Relaxed point defects in Ba2SmInTe5 (Cmc21)

Each is one defect in a periodic cell, named by the atoms that it adds and removes. Nearby atoms may have rearranged, and its site needn't be the most stable one. Unless it was free, the lattice is the bulk crystal's, which may come from another functional.

One interstitial H atom (Ba12HIn6Sm6Te30, charge +1), loosely relaxed in r2SCAN+rVV10:
55
Lattice="-6.8542 -10.1574 0 6.8542 -10.1574 0 0 0 14.1925" pbc="T T T"
Te 0 -14.356 0.259
Te -2.267 -4.214 0.262
Te 2.28 -4.214 0.258
Te 0.012 -0.956 1.849
Te -2.274 -11.109 1.865
Te 2.304 -11.115 1.859
Sm -2.286 -14.411 2.337
Sm 2.297 -14.411 2.335
Sm 0.012 -4.251 2.336
Te -4.556 -7.277 2.548
Te 0.012 -7.281 2.557
Te 4.564 -7.278 2.55
In -4.571 -11.298 3.509
In 0.015 -11.307 3.507
In 4.592 -11.295 3.511
Te 0.004 -14.016 4.536
Te -2.271 -3.849 4.541
Te 2.285 -3.845 4.544
Ba 0.007 -17.706 5.13
Ba -2.263 -7.559 5.161
Ba 2.297 -7.543 5.178
Te -4.572 -10.071 5.958
Te 0.021 -10.099 5.97
Te 4.586 -10.079 5.966
Ba 2.331 -12.593 6.971
Ba -2.315 -12.549 6.997
Ba 0.014 -2.419 7.104
Te 2.311 -16.109 7.319
Te -2.242 -16.098 7.352
Te 0.015 -5.947 7.355
Te -2.265 -9.193 8.944
Te 2.274 -9.231 8.944
Te 0.022 -19.44 8.966
Sm 0.08 -16.314 9.367
Sm -2.267 -5.898 9.425
Sm 2.305 -5.898 9.414
Te 4.504 -13.024 9.649
Te -0.004 -13.052 9.689
Te -4.499 -13.028 9.667
H -1.197 -14.231 10.104
In -4.525 -9.04 10.623
In 4.553 -9.026 10.599
In 0 -8.941 10.614
Te -2.237 -16.451 11.599
Te 2.296 -16.469 11.623
Te 0.023 -6.268 11.64
Ba 0.001 -2.603 12.259
Ba 2.329 -12.759 12.39
Ba -2.328 -12.696 12.423
Te 0.012 -10.218 13.037
Te -4.604 -10.211 13.09
Te 4.586 -10.207 13.064
Ba 0.003 -17.874 14.19
Ba -2.272 -7.74 14.189
Ba 2.289 -7.737 14.185

One interstitial H atom (Ba12HIn6Sm6Te30, charge -1), loosely relaxed in r2SCAN+rVV10:
55
Lattice="-6.8542 -10.1574 0 6.8542 -10.1574 0 0 0 14.1925" pbc="T T T"
Ba -0.032 -17.877 0.045
Ba 2.309 -7.72 0.045
Te -2.282 -4.207 0.188
Te -0.048 -14.349 0.326
Te 2.336 -4.193 0.323
Te -2.276 -11.019 1.754
Te 2.28 -11.094 1.907
Te 0.017 -0.934 1.911
Sm 2.315 -14.398 2.279
Sm -0.022 -4.24 2.279
Te -4.549 -7.284 2.527
Te -0.031 -7.28 2.529
Te 4.566 -7.115 2.616
Sm -2.281 -14.121 2.659
In -4.472 -11.409 3.533
In -0.089 -11.413 3.535
In 4.572 -11.328 3.524
H -2.28 -12.697 4.247
Te -2.28 -3.866 4.537
Te 0.289 -14.079 4.602
Te 2.006 -3.922 4.599
Ba 0.011 -17.723 5.144
Ba 2.268 -7.564 5.144
Ba -2.288 -7.534 5.165
Te -4.551 -10.096 5.937
Te -0.016 -10.095 5.936
Te 4.569 -10.071 5.966
Ba -2.279 -12.642 6.917
Ba 2.304 -12.549 7.112
Ba -0.01 -2.389 7.111
Te -2.285 -16.139 7.331
Te 2.291 -16.117 7.374
Te -0.007 -5.958 7.371
Te -2.284 -9.188 8.944
Te 2.289 -9.191 8.95
Te -0.002 -19.347 8.952
Sm -0.014 -16.047 9.42
Sm -2.285 -5.909 9.445
Sm 2.293 -5.89 9.418
Te -4.532 -13.028 9.639
Te -0.025 -13.027 9.64
Te 4.576 -13.039 9.69
In -4.569 -9.006 10.598
In -0.001 -9.01 10.596
In 4.568 -9.026 10.617
Te -2.289 -16.474 11.638
Te 2.26 -16.461 11.64
Te 0.024 -6.305 11.639
Ba -2.282 -12.783 12.332
Ba 2.247 -12.779 12.297
Ba 0.044 -2.622 12.298
Te -4.586 -10.216 13.053
Te 0.007 -10.217 13.052
Te 4.564 -10.249 13.063
Ba -2.288 -7.734 14.151

One interstitial H atom (Ba12HIn6Sm6Te30, atomic moments summing to 0.5 μB), loosely relaxed in r2SCAN+rVV10:
55
Lattice="-6.8542 -10.1574 0 6.8542 -10.1574 0 0 0 14.1925" pbc="T T T"
Ba -0.015 -17.885 0.002
Ba 2.282 -7.729 0.001
Te -2.286 -4.212 0.226
Te -0.027 -14.354 0.261
Te 2.285 -4.201 0.272
Te 2.311 -11.099 1.843
Te -2.278 -11.113 1.888
Te 0 -0.946 1.867
Sm 2.305 -14.392 2.275
Sm -0.021 -4.238 2.321
Sm -2.306 -14.353 2.391
Te -4.583 -7.261 2.556
Te -0.016 -7.275 2.559
Te 4.561 -7.242 2.581
In -4.583 -11.302 3.53
In 4.575 -11.298 3.526
In 0.04 -11.229 3.496
H -1.938 -13.573 4.413
Te -2.313 -3.834 4.541
Te 0.147 -13.997 4.586
Te 2.152 -3.847 4.568
Ba -0.006 -17.69 5.184
Ba -2.299 -7.505 5.18
Ba 2.272 -7.516 5.184
Te -4.571 -10.054 5.965
Te -0.015 -10.06 5.966
Te 4.562 -10.053 5.964
Ba -2.307 -12.547 7.085
Ba 2.295 -12.517 7.13
Ba -0.013 -2.386 7.094
Te -2.288 -16.066 7.339
Te 2.276 -16.06 7.349
Te -0.01 -5.922 7.358
Te -0.004 -19.327 8.948
Te -2.29 -9.168 8.947
Te 2.28 -9.164 8.951
Sm -0.006 -16.035 9.426
Sm -2.293 -5.885 9.433
Sm 2.278 -5.878 9.426
Te -4.574 -13.011 9.655
Te -0.01 -13.008 9.655
Te 4.575 -13.016 9.67
In -4.576 -8.997 10.606
In -0.008 -8.993 10.607
In 4.566 -8.993 10.606
Te 2.274 -16.452 11.641
Te -2.29 -16.448 11.635
Te -0.003 -6.29 11.642
Ba -2.292 -12.764 12.285
Ba 2.271 -12.765 12.279
Ba 0.007 -2.606 12.287
Te 4.561 -10.227 13.05
Te -4.578 -10.222 13.056
Te -0.01 -10.224 13.053
Ba -2.295 -7.74 14.185
